Relaxed point defects in Ba2MnNbO6 (I4/mmm)

Each is one defect in a periodic cell, named by the atoms that it adds and removes. Nearby atoms may have rearranged, and its site needn't be the most stable one. Unless it was free, the lattice is the bulk crystal's, which may come from another functional.

One O vacancy (Ba16Mn8Nb8O47, net moment 0.5 μB), relaxed in r2SCAN:
79
Lattice="0 -11.1741 0 -11.1741 0 0 5.587 5.587 -8.612" pbc="T T T"
O -2.625 -2.962 -6.743
O 2.828 -2.782 -6.63
O -2.805 2.759 -6.63
O 2.81 2.777 -6.619
Ba 2.795 -5.583 -6.471
Ba 2.795 0.001 -6.468
Ba -5.588 2.792 -6.468
Ba -0.004 2.792 -6.471
Ba -2.834 -5.627 -6.41
Ba -5.63 -2.799 -6.409
Ba 0.04 -2.753 -6.41
Ba -2.788 0.043 -6.409
O -5.594 -5.579 -6.278
O -0.029 -5.558 -6.315
O -5.566 -0.021 -6.262
O -0.008 0.007 -6.278
Mn 2.797 2.79 -4.386
Mn -2.795 -8.379 -4.306
O -7.01 -7.003 -4.304
O -4.173 -7.002 -4.306
O -1.414 -7.007 -4.324
O 1.424 -7.011 -4.32
Nb -5.592 -5.582 -4.306
Nb -0.008 -5.579 -4.319
O -7.006 -4.168 -4.306
O -4.171 -4.164 -4.308
O -1.413 -4.174 -4.281
O 1.42 -4.173 -4.324
Mn 2.792 -2.792 -4.306
O -7.001 -1.42 -4.288
O -4.163 -1.424 -4.292
O -1.423 -1.416 -4.308
O 1.414 -1.414 -4.306
Nb -5.595 0.008 -4.293
Nb -0.005 0.005 -4.306
O -7 1.413 -4.331
O -4.167 1.414 -4.288
O -1.419 1.419 -4.306
O 1.416 1.423 -4.304
Mn -2.79 -2.797 -4.226
O 0.021 -5.608 -2.35
O -5.595 -5.58 -2.334
O -5.616 0.029 -2.297
O -0.007 0.008 -2.334
Ba -0.043 -8.386 -2.203
Ba -5.547 -8.34 -2.202
Ba -8.375 -5.544 -2.203
Ba -8.421 -0.04 -2.202
Ba -2.792 -5.586 -2.144
Ba -5.591 -2.795 -2.141
Ba -0.001 -2.795 -2.144
Ba -2.792 0.004 -2.141
O -2.759 -8.369 -1.982
O -8.392 -2.828 -1.982
O -2.777 -2.81 -1.993
O -8.212 -8.549 -1.869
O -9.707 -9.82 0
O -1.379 -9.781 0
O -4.277 -9.682 0
Nb -2.802 -8.367 0
Nb -8.53 -8.231 0
O -6.942 -7.054 0
O -9.836 -6.925 0
O -4.169 -6.928 0
O -1.352 -6.933 0
Mn -5.581 -5.586 0
Mn -0.046 -5.541 0
O -9.828 -4.235 0
O -6.98 -4.208 0
O -4.202 -4.202 0
O -1.364 -4.223 0
Nb -8.395 -2.785 0
Nb -2.794 -2.793 0
O -9.833 -1.418 0
O -4.16 -1.427 0
O -1.385 -1.385 0
O -7.079 -1.31 0
Mn -5.547 -0.04 0
Mn -0.001 -0.006 0
